Relaxed crystal structures

NaTlFe2O6 (R3), relaxed in r2SCAN+U:
{"group": "R3", "cell": {"a": 5.309, "c": 13.112}, "sites": [["Fe", "3a", 0, 0, 0], ["Fe", "3a", 0, 0, 0.5057], ["Na", "3a", 0, 0, 0.2555], ["Tl", "3a", 0, 0, 0.755], ["O", "9b", 0.0764, 0.3392, 0.0852], ["O", "9b", 0.901, 0.6623, 0.9171]]}

Na3FeO4 (Pmn21), relaxed in r2SCAN+U:
{"group": "Pmn2_1", "cell": {"a": 6.99, "b": 6.435, "c": 5.09}, "sites": [["Na", "4b", 0.2405, 0.3314, 0.986], ["Na", "2a", 0.5, 0.8413, 0.987], ["Fe", "2a", 0, 0.8309, 0.0209], ["O", "4b", 0.1937, 0.6801, 0.9341], ["O", "2a", 0, 0.0962, 0.9493], ["O", "2a", 0.5, 0.1662, 0.8528]]}

Na3FeO4 (P2/c), relaxed in r2SCAN+U:
{"group": "P2/c", "cell": {"a": 5.653, "b": 6.368, "c": 5.186, "beta": 109.74}, "sites": [["Fe", "2e", 0, 0.1265, 0.25], ["Na", "2e", 0, 0.6184, 0.25], ["Na", "2f", 0.5, 0.8831, 0.25], ["Na", "2f", 0.5, 0.3724, 0.25], ["O", "4g", 0.1877, 0.097, 0.0084], ["O", "4g", 0.2159, 0.321, 0.4492]]}

NaTlFe2O6 (P21), relaxed in r2SCAN+U:
{"group": "P2_1", "cell": {"a": 5.246, "b": 5.347, "c": 7.556, "beta": 90.04}, "sites": [["Tl", "2a", 0.7368, 0.055, 0.0005], ["Na", "2a", 0.7609, 0.9691, 0.4996], ["Fe", "2a", 0.2443, 0.012, 0.7355], ["Fe", "2a", 0.7586, 0.5103, 0.7389], ["O", "2a", 0.8497, 0.4781, 0.9957], ["O", "2a", 0.6692, 0.5306, 0.5079], ["O", "2a", 0.4639, 0.3031, 0.8051], ["O", "2a", 0.0384, 0.7128, 0.7111], ["O", "2a", 0.454, 0.2951, 0.1937], ["O", "2a", 0.0502, 0.7239, 0.2915]]}

NaFe2O4 (I-4), relaxed in r2SCAN+U:
{"group": "I-4", "cell": {"a": 5.34, "c": 7.017}, "sites": [["Fe", "2a", 0, 0, 0], ["Fe", "2c", 0, 0.5, 0.25], ["Na", "2d", 0, 0.5, 0.75], ["O", "8g", 0.1635, 0.248, 0.1396]]}

NaTlFe2O6 (P21/m), relaxed in r2SCAN+U:
{"group": "P2_1/m", "cell": {"a": 5.263, "b": 7.524, "c": 5.372, "beta": 91.46}, "sites": [["Na", "2e", 0.0124, 0.25, 0.5404], ["Tl", "2e", 0.4885, 0.25, 0.0452], ["Fe", "2a", 0, 0, 0], ["Fe", "2d", 0.5, 0, 0.5], ["O", "2e", 0.5803, 0.25, 0.4654], ["O", "2e", 0.902, 0.25, 0.9837], ["O", "4f", 0.2108, 0.0443, 0.279], ["O", "4f", 0.2952, 0.0491, 0.7977]]}

NaTl2FeO6 (P21/c), relaxed in r2SCAN+U:
{"group": "P2_1/n", "cell": {"a": 5.394, "b": 5.575, "c": 7.937, "beta": 89.91}, "sites": [["Tl", "4e", 0.9848, 0.0427, 0.2651], ["Na", "2b", 0.5, 0, 0], ["Fe", "2c", 0, 0.5, 0], ["O", "4e", 0.119, 0.4068, 0.2144], ["O", "4e", 0.7195, 0.3292, 0.0362], ["O", "4e", 0.6639, 0.2673, 0.4044]]}
